Relaxed structures from a DFT study of one Co atom on free-standing graphene with a six-atom hole (one ring)

They can include metastable forms and reference structures, such as a clean host or a free molecule. Learned potentials proposed many of the starting structures, and made any amorphous part.

A slab (C66Co, net moment 1 μB), relaxed in r2SCAN+rVV10:
67
Lattice="14.7285 0 0 -7.3642 12.7552 0 0 0 14" pbc="T T F"
C 3.609 0.702 0.031
C 6.095 0.7 0.03
C 8.569 0.7 0.03
C 11.056 0.702 0.032
C 4.859 1.409 0.03
C 7.332 1.403 0.03
C 9.805 1.409 0.031
C 2.478 1.478 0.033
C 12.187 1.477 0.033
C 2.42 2.846 0.032
C 4.869 2.824 0.03
C 7.332 2.824 0.03
C 9.796 2.824 0.03
C 12.245 2.846 0.032
C -0.032 2.941 0.037
C 3.655 3.549 0.03
C 6.105 3.532 0.029
C 8.56 3.532 0.03
C 11.01 3.548 0.03
C -1.253 3.564 0.034
C 1.19 3.564 0.033
C 6.105 4.945 0.029
C 8.56 4.944 0.029
C -1.256 4.986 0.031
C 1.193 4.986 0.031
C 3.65 4.967 0.029
C 11.015 4.966 0.03
C 7.332 5.648 0.029
C -2.491 5.684 0.03
C -0.032 5.69 0.03
C 2.427 5.685 0.03
C 4.876 5.664 0.029
C 9.789 5.664 0.029
C -2.492 7.097 0.029
C -0.032 7.11 0.029
C 2.429 7.097 0.029
C 4.876 7.076 0.029
C 7.333 7.064 0.029
C 9.789 7.076 0.029
C -3.722 7.798 0.029
C -1.261 7.812 0.029
C 1.197 7.812 0.029
C 3.659 7.799 0.029
C 6.11 7.774 0.029
C 8.556 7.773 0.03
C -3.73 9.221 0.03
C -1.264 9.225 0.029
C 1.201 9.225 0.029
C 3.667 9.221 0.03
C 6.114 9.184 0.03
C 8.552 9.182 0.03
C -4.965 9.93 0.03
C -2.507 9.928 0.029
C -0.032 9.927 0.029
C 2.444 9.928 0.029
C 4.902 9.931 0.03
C 7.334 9.873 0.031
C -5.072 11.336 0.03
C -2.541 11.338 0.029
C -0.032 11.346 0.029
C 2.477 11.339 0.03
C 5.008 11.337 0.03
Co 7.34 11.689 0.03
C -3.82 12.021 0.03
C -1.283 12.043 0.03
C 1.218 12.043 0.03
C 3.754 12.021 0.031

A slab (C66Co, net moment 3 μB), relaxed in r2SCAN+rVV10:
67
Lattice="14.7285 0 0 -7.3642 12.7552 0 0 0 14" pbc="T T F"
C 3.707 0.731 0.019
C 6.162 0.719 0.018
C 8.609 0.71 0.019
C 11.077 0.7 0.019
C 12.348 1.309 0.02
C 4.94 1.44 0.018
C 7.387 1.425 0.019
C 9.845 1.414 0.019
C 2.557 1.477 0.019
C 12.315 2.737 0.02
C 2.486 2.847 0.019
C 7.39 2.849 0.019
C 9.846 2.827 0.019
C 0.035 2.919 0.02
C 4.939 2.852 0.018
C -1.202 3.511 0.02
C 11.084 3.503 0.02
C 1.249 3.553 0.019
C 3.716 3.561 0.018
C 6.168 3.562 0.018
C 8.616 3.552 0.019
C -1.215 4.947 0.02
C 11.065 4.945 0.02
C 1.24 4.974 0.019
C 3.704 4.979 0.019
C 6.161 4.978 0.019
C 8.608 4.97 0.019
C -2.447 5.663 0.02
C 0.006 5.663 0.02
C 2.471 5.679 0.019
C 4.927 5.687 0.019
C 7.383 5.687 0.019
C 9.836 5.679 0.02
C -2.457 7.086 0.02
C 0.001 7.087 0.02
C 2.461 7.089 0.019
C 4.919 7.103 0.019
C 7.371 7.115 0.019
C 9.814 7.111 0.02
C -3.684 7.806 0.02
C -1.226 7.797 0.02
C 1.224 7.793 0.019
C 3.685 7.796 0.019
C 6.147 7.821 0.019
C 8.576 7.849 0.02
C -3.688 9.231 0.02
C -1.227 9.213 0.019
C 1.22 9.209 0.019
C 3.672 9.213 0.019
C 6.144 9.245 0.019
C 8.528 9.296 0.02
C -2.458 9.93 0.02
C -0.004 9.92 0.019
C 2.445 9.916 0.019
C 4.89 9.921 0.019
C -4.925 9.96 0.02
C 7.308 10.04 0.02
C -4.82 11.328 0.02
C -2.438 11.344 0.019
C 0.005 11.344 0.019
C 2.448 11.33 0.019
C 4.878 11.322 0.02
C 1.227 12.05 0.019
C 3.67 12.031 0.019
C -3.664 12.062 0.019
C -1.212 12.057 0.019
Co 6.446 12.237 0.021

A slab (C66Co, net moment 3 μB), relaxed in r2SCAN+rVV10:
67
Lattice="14.7285 0 0 -7.3642 12.7552 0 0 0 14" pbc="T T F"
C 3.674 0.71 6.999
C 6.145 0.704 7.002
C 8.613 0.699 7.003
C 11.104 0.698 7.003
C 4.916 1.416 7.001
C 7.378 1.406 7.003
C 9.851 1.401 7.004
C 12.334 1.37 7.001
C 2.523 1.458 6.997
C 2.459 2.827 6.997
C 4.914 2.83 7.001
C 7.374 2.827 7.004
C 9.834 2.818 7.004
C 12.291 2.779 7.001
C -0.001 2.915 6.996
C -1.225 3.538 6.998
C 1.217 3.544 6.996
C 3.689 3.542 6.999
C 6.146 3.537 7.003
C 8.602 3.533 7.004
C 11.06 3.52 7.003
C -1.234 4.966 6.998
C 1.221 4.967 6.996
C 3.681 4.958 6.998
C 6.141 4.952 7.002
C 8.594 4.951 7.004
C 11.046 4.95 7.002
C -2.465 5.674 7
C -0.009 5.672 6.996
C 2.451 5.668 6.996
C 4.907 5.661 7
C 7.366 5.66 7.003
C 9.817 5.67 7.003
C -2.474 7.094 7
C -0.013 7.092 6.997
C 2.447 7.082 6.997
C 4.902 7.075 6.999
C 7.358 7.081 7.003
C 9.801 7.097 7.003
C -3.704 7.81 7.001
C -1.242 7.801 6.998
C 1.216 7.795 6.996
C 3.674 7.783 6.998
C 6.131 7.78 7.001
C 8.566 7.815 7.003
C -3.714 9.234 7.001
C -1.244 9.217 6.999
C 1.216 9.21 6.998
C 3.669 9.201 6.998
C 6.129 9.194 7.001
C 8.536 9.251 7.002
C -2.479 9.927 7
C -0.011 9.919 6.999
C 2.451 9.913 6.999
C 4.895 9.906 7
C -4.95 9.967 7.001
C 7.306 9.954 7.002
C -2.483 11.339 7
C 0 11.338 7
C 2.482 11.327 7.001
C 4.963 11.305 7.001
C -4.981 11.368 7
Co 6.876 11.923 6.998
C -3.74 12.035 7
C -1.238 12.043 7.001
C 1.242 12.038 7.001
C 3.74 12.019 7.002

A slab (C66), relaxed in r2SCAN+rVV10:
66
Lattice="14.7285 0 0 -7.3642 12.7552 0 0 0 14" pbc="T T F"
C 3.653 0.716 0.031
C 6.111 0.71 0.03
C 8.554 0.711 0.03
C 11.012 0.716 0.031
C 4.885 1.426 0.03
C 7.332 1.419 0.03
C 9.779 1.426 0.03
C 2.501 1.464 0.032
C 12.164 1.463 0.032
C 2.428 2.834 0.031
C 4.881 2.839 0.03
C 7.332 2.841 0.03
C 9.784 2.839 0.03
C 12.237 2.834 0.032
C -0.031 2.925 0.033
C -1.255 3.547 0.032
C 1.192 3.548 0.032
C 3.659 3.549 0.03
C 6.11 3.549 0.03
C 8.555 3.549 0.03
C 11.006 3.548 0.03
C -1.258 4.97 0.031
C 1.194 4.971 0.03
C 3.652 4.967 0.03
C 6.108 4.962 0.029
C 8.557 4.962 0.03
C 11.013 4.967 0.03
C -2.49 5.675 0.03
C -0.032 5.673 0.03
C 2.426 5.675 0.03
C 4.877 5.673 0.029
C 7.332 5.667 0.03
C 9.788 5.673 0.03
C -2.487 7.088 0.03
C -0.032 7.093 0.03
C 2.424 7.088 0.029
C 4.875 7.086 0.029
C 7.332 7.087 0.03
C 9.791 7.086 0.03
C -3.712 7.793 0.03
C -1.256 7.798 0.03
C 1.192 7.798 0.029
C 3.648 7.793 0.029
C 6.106 7.79 0.03
C 8.558 7.79 0.03
C -3.705 9.212 0.03
C -1.254 9.211 0.03
C 1.19 9.211 0.03
C 3.641 9.212 0.03
C 6.109 9.213 0.03
C 8.556 9.213 0.03
C 7.332 9.835 0.031
C -4.936 9.926 0.03
C -2.484 9.922 0.03
C -0.032 9.919 0.03
C 2.42 9.922 0.03
C 4.872 9.926 0.03
C -4.863 11.297 0.03
C -2.479 11.334 0.03
C -0.032 11.341 0.03
C 2.415 11.334 0.03
C 4.799 11.296 0.031
C -3.712 12.044 0.03
C -1.254 12.05 0.03
C 1.19 12.05 0.03
C 3.648 12.044 0.031
